Relaxed structures from a DFT study of B(NMe2)3 adsorbed on bare Cu(111)

They can include metastable forms and reference structures, such as a clean host or a free molecule. Learned potentials proposed many of the starting structures, and made any amorphous part.

A slab (BC6Cu64H18N3), relaxed in r2SCAN+rVV10 with the first 32 atoms held:
92
Lattice="10.07 0 0 -5.035 8.7209 0 0 0 27" pbc="T T F"
Cu 0 1.454 5
Cu 2.518 1.454 5
Cu 5.035 1.454 5
Cu 7.553 1.454 5
Cu -1.259 3.634 5
Cu 1.259 3.634 5
Cu 3.776 3.634 5
Cu 6.294 3.634 5
Cu -2.518 5.814 5
Cu 0 5.814 5
Cu 2.518 5.814 5
Cu 5.035 5.814 5
Cu -3.776 7.994 5
Cu -1.259 7.994 5
Cu 1.259 7.994 5
Cu 3.776 7.994 5
Cu 1.259 0.727 7.056
Cu 3.776 0.727 7.056
Cu 6.294 0.727 7.056
Cu 8.811 0.727 7.056
Cu 0 2.907 7.056
Cu 2.518 2.907 7.056
Cu 5.035 2.907 7.056
Cu 7.553 2.907 7.056
Cu -1.259 5.087 7.056
Cu 1.259 5.087 7.056
Cu 3.776 5.087 7.056
Cu 6.294 5.087 7.056
Cu -2.518 7.267 7.056
Cu 0 7.267 7.056
Cu 2.518 7.267 7.056
Cu 5.035 7.267 7.056
Cu 2.481 0.02 9.095
Cu 4.995 0.022 9.095
Cu 7.516 0.019 9.1
Cu 10.032 0.019 9.1
Cu 1.223 2.206 9.098
Cu 3.74 2.202 9.095
Cu 6.254 2.204 9.099
Cu 8.774 2.202 9.095
Cu -0.035 4.383 9.101
Cu 2.479 4.381 9.096
Cu 5 4.382 9.095
Cu 7.512 4.383 9.098
Cu -1.295 6.565 9.095
Cu 1.221 6.563 9.096
Cu 3.738 6.565 9.097
Cu 6.256 6.563 9.095
Cu -0.048 1.482 11.116
Cu 2.475 1.476 11.121
Cu 4.985 1.477 11.13
Cu 7.505 1.483 11.118
Cu -1.306 3.661 11.117
Cu 1.214 3.668 11.136
Cu 3.729 3.66 11.121
Cu 6.239 3.661 11.136
Cu -2.563 5.849 11.119
Cu -0.051 5.848 11.131
Cu 2.468 5.843 11.12
Cu 4.989 5.843 11.121
Cu -3.818 8.023 11.131
Cu -1.307 8.023 11.139
Cu 1.203 8.021 11.122
Cu 3.733 8.017 11.137
H 6.067 3.472 13.396
H 1.166 3.943 13.378
H 4.021 7.96 13.382
H 7.549 0.128 13.681
H 1.149 2.191 13.669
H -2.476 4.332 13.674
C 1.013 3.158 14.152
C 6.828 3.733 14.165
C 3.421 8.483 14.16
H 1.079 0.005 14.531
H -0.539 5.369 14.536
H 5.691 1.285 14.558
N 9.212 0.839 14.738
B -1.279 2.218 14.715
N 7.387 2.542 14.742
N -0.296 3.272 14.733
H 1.819 3.302 14.888
H 6.308 4.359 14.904
H 3.148 7.714 14.898
C 0.391 0.382 15.305
C 6.37 1.692 15.323
C -0.521 4.581 15.306
H 0.884 1.186 15.847
H 6.825 0.864 15.863
H -1.463 4.605 15.85
H 5.756 2.266 16.029
H 0.285 4.831 16.007
H 5.244 8.278 16.005

A slab (BC6Cu64H18N3), relaxed in r2SCAN+rVV10 with the first 32 atoms held:
92
Lattice="10.07 0 0 -5.035 8.7209 0 0 0 27" pbc="T T F"
Cu 0 1.454 5
Cu 2.518 1.454 5
Cu 5.035 1.454 5
Cu 7.553 1.454 5
Cu -1.259 3.634 5
Cu 1.259 3.634 5
Cu 3.776 3.634 5
Cu 6.294 3.634 5
Cu -2.518 5.814 5
Cu 0 5.814 5
Cu 2.518 5.814 5
Cu 5.035 5.814 5
Cu -3.776 7.994 5
Cu -1.259 7.994 5
Cu 1.259 7.994 5
Cu 3.776 7.994 5
Cu 1.259 0.727 7.056
Cu 3.776 0.727 7.056
Cu 6.294 0.727 7.056
Cu 8.811 0.727 7.056
Cu 0 2.907 7.056
Cu 2.518 2.907 7.056
Cu 5.035 2.907 7.056
Cu 7.553 2.907 7.056
Cu -1.259 5.087 7.056
Cu 1.259 5.087 7.056
Cu 3.776 5.087 7.056
Cu 6.294 5.087 7.056
Cu -2.518 7.267 7.056
Cu 0 7.267 7.056
Cu 2.518 7.267 7.056
Cu 5.035 7.267 7.056
Cu 2.479 0.022 9.095
Cu 4.998 0.024 9.095
Cu 7.514 0.021 9.096
Cu 10.031 0.023 9.096
Cu 1.221 2.199 9.1
Cu 3.74 2.2 9.096
Cu 6.253 2.201 9.095
Cu 8.775 2.199 9.1
Cu -0.038 4.381 9.095
Cu 2.481 4.385 9.098
Cu 4.998 4.382 9.095
Cu 7.513 4.383 9.1
Cu -1.3 6.562 9.098
Cu 1.222 6.563 9.1
Cu 3.737 6.56 9.096
Cu 6.257 6.561 9.095
Cu -0.043 1.474 11.136
Cu 2.476 1.481 11.131
Cu 4.986 1.481 11.14
Cu 7.497 1.479 11.123
Cu -1.306 3.661 11.119
Cu 1.21 3.661 11.116
Cu 3.733 3.656 11.123
Cu 6.242 3.655 11.13
Cu -2.574 5.839 11.135
Cu -0.049 5.84 11.118
Cu 2.471 5.848 11.136
Cu 4.986 5.839 11.121
Cu -3.823 8.021 11.12
Cu -1.305 8.027 11.121
Cu 1.207 8.027 11.131
Cu 3.726 8.022 11.119
H 0.311 1.399 13.364
H -2.844 5.532 13.388
H 2.307 6.21 13.402
H -1.234 2.22 13.673
H 2.361 4.456 13.666
H -1.346 6.441 13.676
C -0.307 1.896 14.146
C 2.18 5.409 14.163
C -2.091 5.809 14.159
H 2.374 2.256 14.504
H 6.924 3.322 14.527
H 0.534 7.548 14.57
N 0.403 3.004 14.72
B -0.074 4.364 14.701
N -1.491 4.631 14.721
N 0.862 5.46 14.732
H -0.54 1.115 14.884
H 2.971 5.572 14.91
H -2.632 6.407 14.907
C 1.673 2.599 15.281
C 7.592 3.744 15.295
C 0.577 6.748 15.325
H 8.073 2.926 15.826
H 2.131 3.421 15.827
H -0.369 6.722 15.861
H 1.529 1.764 15.978
H 6.961 4.291 16.007
H 1.367 7.018 16.038

A slab (BC6Cu64H18N3), relaxed in r2SCAN+rVV10 with the first 32 atoms held:
92
Lattice="10.07 0 0 -5.035 8.7209 0 0 0 27" pbc="T T F"
Cu 0 1.454 5
Cu 2.518 1.454 5
Cu 5.035 1.454 5
Cu 7.553 1.454 5
Cu -1.259 3.634 5
Cu 1.259 3.634 5
Cu 3.776 3.634 5
Cu 6.294 3.634 5
Cu -2.518 5.814 5
Cu 0 5.814 5
Cu 2.518 5.814 5
Cu 5.035 5.814 5
Cu -3.776 7.994 5
Cu -1.259 7.994 5
Cu 1.259 7.994 5
Cu 3.776 7.994 5
Cu 1.259 0.727 7.056
Cu 3.776 0.727 7.056
Cu 6.294 0.727 7.056
Cu 8.811 0.727 7.056
Cu 0 2.907 7.056
Cu 2.518 2.907 7.056
Cu 5.035 2.907 7.056
Cu 7.553 2.907 7.056
Cu -1.259 5.087 7.056
Cu 1.259 5.087 7.056
Cu 3.776 5.087 7.056
Cu 6.294 5.087 7.056
Cu -2.518 7.267 7.056
Cu 0 7.267 7.056
Cu 2.518 7.267 7.056
Cu 5.035 7.267 7.056
Cu 2.482 0.023 9.098
Cu 4.996 0.022 9.1
Cu 7.515 0.021 9.088
Cu 10.032 0.021 9.091
Cu 1.221 2.203 9.098
Cu 3.738 2.201 9.098
Cu 6.257 2.202 9.093
Cu 8.774 2.203 9.099
Cu -0.038 4.38 9.097
Cu 2.481 4.382 9.097
Cu 4.995 4.384 9.099
Cu 7.517 4.38 9.101
Cu -1.297 6.566 9.101
Cu 1.221 6.564 9.092
Cu 3.739 6.561 9.1
Cu 6.253 6.561 9.101
Cu -0.045 1.475 11.126
Cu 2.468 1.485 11.133
Cu 4.99 1.488 11.127
Cu 7.5 1.475 11.119
Cu -1.299 3.658 11.134
Cu 1.215 3.662 11.132
Cu 3.725 3.659 11.133
Cu 6.244 3.657 11.121
Cu -2.565 5.842 11.127
Cu -0.044 5.842 11.118
Cu 2.462 5.841 11.127
Cu 4.98 5.838 11.136
Cu -3.827 8.025 11.118
Cu -1.308 8.029 11.136
Cu 1.218 8.022 11.119
Cu 3.725 8.029 11.119
H -0.842 3.445 13.389
H 4.594 5.559 13.385
H -1.339 8.505 13.374
H 7.487 3.423 13.732
H -0.439 7.018 13.732
H 5.446 7.078 13.729
C -1.605 3.563 14.191
C 5.077 6.161 14.188
C -1.054 7.796 14.184
H 1.535 0.2 14.58
H 5.319 3.479 14.582
H 0.595 5.116 14.584
N -1.498 4.856 14.807
N 6.142 5.42 14.804
B -2.55 5.84 14.785
N -2.224 7.243 14.807
H -1.426 2.741 14.899
H 4.274 6.417 14.895
H -0.435 8.375 14.885
C 5.682 4.167 15.362
C -0.183 5.087 15.364
C -3.081 8.267 15.362
H 6.482 3.678 15.914
H -0.161 6.025 15.915
H -3.902 7.818 15.917
H 2.524 0.186 16.046
H 0.082 4.275 16.053
H 4.847 4.344 16.051

A slab (BC6Cu64H18N3), relaxed in r2SCAN+rVV10 with the first 32 atoms held:
92
Lattice="10.07 0 0 -5.035 8.7209 0 0 0 27" pbc="T T F"
Cu 0 1.454 5
Cu 2.518 1.454 5
Cu 5.035 1.454 5
Cu 7.553 1.454 5
Cu -1.259 3.634 5
Cu 1.259 3.634 5
Cu 3.776 3.634 5
Cu 6.294 3.634 5
Cu -2.518 5.814 5
Cu 0 5.814 5
Cu 2.518 5.814 5
Cu 5.035 5.814 5
Cu -3.776 7.994 5
Cu -1.259 7.994 5
Cu 1.259 7.994 5
Cu 3.776 7.994 5
Cu 1.259 0.727 7.056
Cu 3.776 0.727 7.056
Cu 6.294 0.727 7.056
Cu 8.811 0.727 7.056
Cu 0 2.907 7.056
Cu 2.518 2.907 7.056
Cu 5.035 2.907 7.056
Cu 7.553 2.907 7.056
Cu -1.259 5.087 7.056
Cu 1.259 5.087 7.056
Cu 3.776 5.087 7.056
Cu 6.294 5.087 7.056
Cu -2.518 7.267 7.056
Cu 0 7.267 7.056
Cu 2.518 7.267 7.056
Cu 5.035 7.267 7.056
Cu 2.48 0.022 9.099
Cu 4.995 0.022 9.098
Cu 7.517 0.021 9.094
Cu 10.033 0.022 9.097
Cu 1.22 2.201 9.094
Cu 3.738 2.2 9.092
Cu 6.259 2.203 9.093
Cu 8.774 2.203 9.1
Cu -0.04 4.382 9.101
Cu 2.481 4.385 9.097
Cu 4.997 4.385 9.093
Cu 7.517 4.38 9.099
Cu -1.296 6.566 9.101
Cu 1.224 6.562 9.101
Cu 3.739 6.563 9.099
Cu 6.256 6.565 9.093
Cu -0.044 1.478 11.131
Cu 2.468 1.488 11.124
Cu 4.99 1.488 11.119
Cu 7.501 1.476 11.126
Cu -1.306 3.656 11.137
Cu 1.212 3.658 11.119
Cu 3.733 3.657 11.12
Cu 6.24 3.66 11.121
Cu -2.568 5.845 11.119
Cu -0.048 5.843 11.127
Cu 2.477 5.844 11.135
Cu 4.995 5.842 11.124
Cu -3.829 8.021 11.132
Cu -1.312 8.026 11.135
Cu 1.215 8.025 11.121
Cu 3.731 8.027 11.132
H -1.288 3.233 13.373
H 2.905 6.107 13.387
H -1.689 8.29 13.382
H 2.024 4.604 13.721
H -2.155 4.742 13.723
H 0.051 8.293 13.73
C -1.56 3.952 14.18
C 2.411 5.511 14.186
C -0.93 8.168 14.188
H 0.862 2.778 14.568
H -3.153 6.654 14.58
H 2.218 8.195 14.581
N -0.379 4.48 14.804
B -0.025 5.877 14.784
N 1.36 6.27 14.806
N -1.058 6.881 14.81
H 3.933 0.277 14.89
H 7.875 3.39 14.88
H 3.208 5.234 14.892
C 0.458 3.438 15.353
C -2.378 6.673 15.363
C 1.843 7.514 15.362
H 1.289 3.868 15.909
H -2.417 5.737 15.916
H 1.053 8.018 15.915
H -0.123 2.806 16.037
H 2.677 7.322 16.05
H -2.634 7.49 16.049

A slab (BC6Cu64H18N3), relaxed in rev-vdW-DF2 with the first 32 atoms held:
92
Lattice="10.204 0 0 -5.102 8.8369 0 0 0 27.3591" pbc="T T F"
Cu 0 1.473 5.066
Cu 2.551 1.473 5.066
Cu 5.102 1.473 5.066
Cu 7.653 1.473 5.066
Cu -1.276 3.682 5.066
Cu 1.276 3.682 5.066
Cu 3.826 3.682 5.066
Cu 6.378 3.682 5.066
Cu -2.551 5.891 5.066
Cu 0 5.891 5.066
Cu 2.551 5.891 5.066
Cu 5.102 5.891 5.066
Cu -3.826 8.1 5.066
Cu -1.276 8.1 5.066
Cu 1.276 8.1 5.066
Cu 3.826 8.1 5.066
Cu 1.276 0.737 7.15
Cu 3.826 0.737 7.15
Cu 6.378 0.737 7.15
Cu 8.928 0.737 7.15
Cu 0 2.946 7.15
Cu 2.551 2.946 7.15
Cu 5.102 2.946 7.15
Cu 7.653 2.946 7.15
Cu -1.276 5.155 7.15
Cu 1.276 5.155 7.15
Cu 3.826 5.155 7.15
Cu 6.378 5.155 7.15
Cu -2.551 7.364 7.15
Cu 0 7.364 7.15
Cu 2.552 7.364 7.15
Cu 5.102 7.364 7.15
Cu 2.518 0.018 9.215
Cu 5.066 0.021 9.215
Cu 7.62 0.018 9.216
Cu 10.17 0.018 9.216
Cu 1.244 2.232 9.216
Cu 3.793 2.23 9.215
Cu 6.341 2.231 9.216
Cu 8.894 2.229 9.212
Cu -0.032 4.44 9.217
Cu 2.517 4.438 9.216
Cu 5.069 4.439 9.215
Cu 7.616 4.439 9.215
Cu -1.308 6.65 9.214
Cu 1.242 6.648 9.216
Cu 3.792 6.649 9.216
Cu 6.343 6.648 9.215
Cu -0.042 1.498 11.263
Cu 2.514 1.493 11.27
Cu 5.06 1.496 11.282
Cu 7.611 1.501 11.265
Cu -1.316 3.706 11.264
Cu 1.237 3.713 11.28
Cu 3.786 3.706 11.275
Cu 6.33 3.706 11.28
Cu -2.59 5.922 11.268
Cu -0.044 5.92 11.281
Cu 2.509 5.917 11.274
Cu 5.062 5.917 11.274
Cu -3.864 8.126 11.282
Cu -1.317 8.126 11.287
Cu 1.228 8.125 11.271
Cu 3.79 8.121 11.281
H 1.211 3.853 13.641
H 3.924 8.155 13.637
H 6.297 3.659 13.663
H 7.557 0.273 13.97
H 1.121 2.1 13.957
H -2.339 4.448 13.977
C 1.05 3.083 14.438
C 3.347 8.679 14.442
C 7.049 3.894 14.458
H 5.756 1.52 14.893
H -0.359 5.386 14.897
H -4.151 8.753 14.864
B -1.284 2.271 15.049
N 9.255 0.862 15.064
N 7.533 2.683 15.074
H 1.895 3.196 15.149
N -0.233 3.265 15.069
H 6.537 4.563 15.179
H 3.031 7.891 15.155
C 0.271 0.328 15.639
C 6.464 1.898 15.661
C -0.376 4.582 15.661
H 6.872 1.043 16.213
H 0.806 1.104 16.198
H -1.314 4.651 16.224
H 5.137 8.338 16.334
H 5.877 2.517 16.365
H 0.46 4.78 16.358

A slab (BC6Cu64H18N3), relaxed in vdW-DF2 with the first 32 atoms held:
92
Lattice="10.6168 0 0 -5.3084 9.1944 0 0 0 28.4661" pbc="T T F"
Cu 0 1.533 5.271
Cu 2.655 1.533 5.271
Cu 5.308 1.533 5.271
Cu 7.963 1.533 5.271
Cu -1.327 3.831 5.271
Cu 1.327 3.831 5.271
Cu 3.981 3.831 5.271
Cu 6.636 3.831 5.271
Cu -2.655 6.13 5.271
Cu 0 6.13 5.271
Cu 2.655 6.13 5.271
Cu 5.308 6.13 5.271
Cu -3.981 8.428 5.271
Cu -1.327 8.428 5.271
Cu 1.327 8.428 5.271
Cu 3.981 8.428 5.271
Cu 1.327 0.766 7.439
Cu 3.981 0.766 7.439
Cu 6.636 0.766 7.439
Cu 9.289 0.766 7.439
Cu 0 3.065 7.439
Cu 2.655 3.065 7.439
Cu 5.308 3.065 7.439
Cu 7.963 3.065 7.439
Cu -1.327 5.363 7.439
Cu 1.327 5.363 7.439
Cu 3.981 5.363 7.439
Cu 6.636 5.363 7.439
Cu -2.655 7.662 7.439
Cu 0 7.662 7.439
Cu 2.655 7.662 7.439
Cu 5.308 7.662 7.439
Cu 2.631 0.011 9.588
Cu 5.283 0.013 9.588
Cu 7.939 0.011 9.588
Cu 10.594 0.01 9.587
Cu 1.306 2.313 9.587
Cu 3.958 2.312 9.588
Cu 6.61 2.312 9.588
Cu 9.266 2.312 9.584
Cu -0.022 4.612 9.588
Cu 2.631 4.61 9.588
Cu 5.285 4.611 9.588
Cu 7.937 4.611 9.588
Cu -1.349 6.91 9.588
Cu 1.304 6.908 9.589
Cu 3.957 6.908 9.588
Cu 6.611 6.909 9.588
Cu -0.025 1.543 11.73
Cu 2.634 1.541 11.737
Cu 5.284 1.544 11.749
Cu 7.939 1.547 11.731
Cu -1.349 3.843 11.73
Cu 1.306 3.848 11.742
Cu 3.958 3.842 11.745
Cu 6.606 3.843 11.742
Cu -2.676 6.146 11.738
Cu -0.025 6.143 11.749
Cu 2.63 6.142 11.744
Cu 5.286 6.142 11.744
Cu -4.003 8.441 11.749
Cu 1.299 8.44 11.737
Cu 3.962 8.436 11.741
Cu -1.351 8.441 11.752
H 1.273 3.705 14.47
H 6.709 3.825 14.477
H 3.89 8.473 14.461
H 7.811 0.347 14.713
H 1.034 1.968 14.704
H -2.284 4.483 14.716
C 1.052 2.926 15.22
C 7.493 4.018 15.229
C 3.329 9.046 15.22
H 6.044 1.722 15.74
H -0.21 5.327 15.745
H -4.574 8.945 15.73
N 9.509 0.83 15.871
B 9.267 2.264 15.861
N 7.904 2.769 15.873
H 1.889 2.925 15.936
N -0.231 3.191 15.871
H 7.077 4.739 15.949
H 2.919 8.316 15.934
C 0.07 0.203 16.483
C 6.774 2.065 16.489
C -0.274 4.52 16.492
H 0.638 0.936 17.052
H 7.124 1.203 17.053
H -1.193 4.645 17.061
H 6.242 2.733 17.179
H 0.573 4.644 17.179
H 5.068 8.597 17.167
